Relaxed structures from a DFT study of rutile TiO2 with 2 Al for Ti and 1 O vacancy in 8 formula units; lowest arrangement found, (100) film at -2% biaxial strain

They can include metastable forms, forms that only their symmetry keeps from distorting, and reference structures, such as a clean host or a free molecule. Many lattices were held, and may come from another functional. Learned potentials proposed many of the starting structures, and made any amorphous part.

A crystal, started in the rutile structure (2 Al, 15 O and 6 Ti atoms), relaxed in PBEsol while clamped as a (100) film:
23
Lattice="4.7307 4.5258 0.0326 4.5821 -4.3888 0.0014 -4.6765 -0.0886 -5.7951" pbc="T T T"
O 3.14 -1.309 -5.721
Ti -0.157 -0.137 -5.75
O -3.208 1.235 -5.684
Al 2.255 2.152 -4.565
O 3.759 1.008 -4.364
O 0.958 3.522 -4.363
Al 2.287 -2.205 -4.263
O 0.857 -0.91 -4.291
O -0.882 0.873 -4.278
O 1.388 -3.144 -2.942
O 3.179 -1.267 -2.915
Ti 4.562 0.003 -2.91
Ti 0.338 0.298 -2.937
O 1.686 1.534 -2.949
O 3.742 -3.525 -1.53
Ti 2.179 -2.33 -1.532
O 0.856 -0.865 -1.519
O 5.53 -0.852 -1.454
O 3.778 1.006 -1.453
Ti 2.265 2.174 -1.18
O 6.087 1.358 -0.063
O 3.16 -1.29 0.006
Ti 4.644 4.444 0.032

A crystal, started in the rutile structure (2 Al, 15 O and 6 Ti atoms), relaxed in r2SCAN+rVV10 while clamped as a (100) film:
23
Lattice="4.7078 4.504 0.0351 4.575 -4.3822 0.0016 -4.6628 -0.0823 -5.8081" pbc="T T T"
Ti -0.149 -0.132 -5.762
Ti -0.037 4.341 -5.77
O 3.128 -1.311 -5.718
O -3.197 1.236 -5.701
Al 2.245 2.143 -4.57
O 3.744 1.006 -4.369
O 0.954 3.507 -4.368
Al 2.279 -2.207 -4.272
O 0.849 -0.92 -4.3
O -0.89 0.866 -4.287
O 1.39 -3.139 -2.951
O 1.674 1.523 -2.96
O 3.165 -1.27 -2.925
Ti 4.555 0.005 -2.919
Ti 0.327 0.288 -2.946
O 3.73 -3.526 -1.531
Ti 2.181 -2.32 -1.534
O 0.845 -0.871 -1.521
O 5.515 -0.858 -1.456
O 3.769 1.005 -1.457
Ti 2.26 2.17 -1.188
O 3.148 -1.292 0.003
O 6.067 1.344 -0.049

A crystal, started in the rutile structure (2 Al, 15 O and 6 Ti atoms), relaxed in LDA while clamped as a (100) film:
23
Lattice="4.6788 4.4748 0.0295 4.5485 -4.3528 0.0014 -4.6317 -0.079 -5.7532" pbc="T T T"
O 3.111 -1.296 -5.674
Ti -0.138 -0.119 -5.715
O -3.182 1.218 -5.641
Al 2.235 2.132 -4.533
O 0.846 -0.912 -4.263
O 3.725 1.002 -4.334
O 0.945 3.483 -4.331
Al 2.268 -2.19 -4.232
O -0.878 0.868 -4.247
O 1.378 -3.123 -2.918
O 3.148 -1.254 -2.892
Ti 4.538 0.013 -2.894
Ti 0.329 0.287 -2.917
O 1.67 1.513 -2.929
O 3.713 -3.494 -1.519
Ti 2.18 -2.292 -1.518
O 0.841 -0.868 -1.507
O 5.48 -0.857 -1.446
O 3.744 0.999 -1.445
Ti 2.24 2.149 -1.175
O 6.025 1.327 -0.063
O 3.128 -1.28 -0.008
Ti 4.597 4.398 0.027
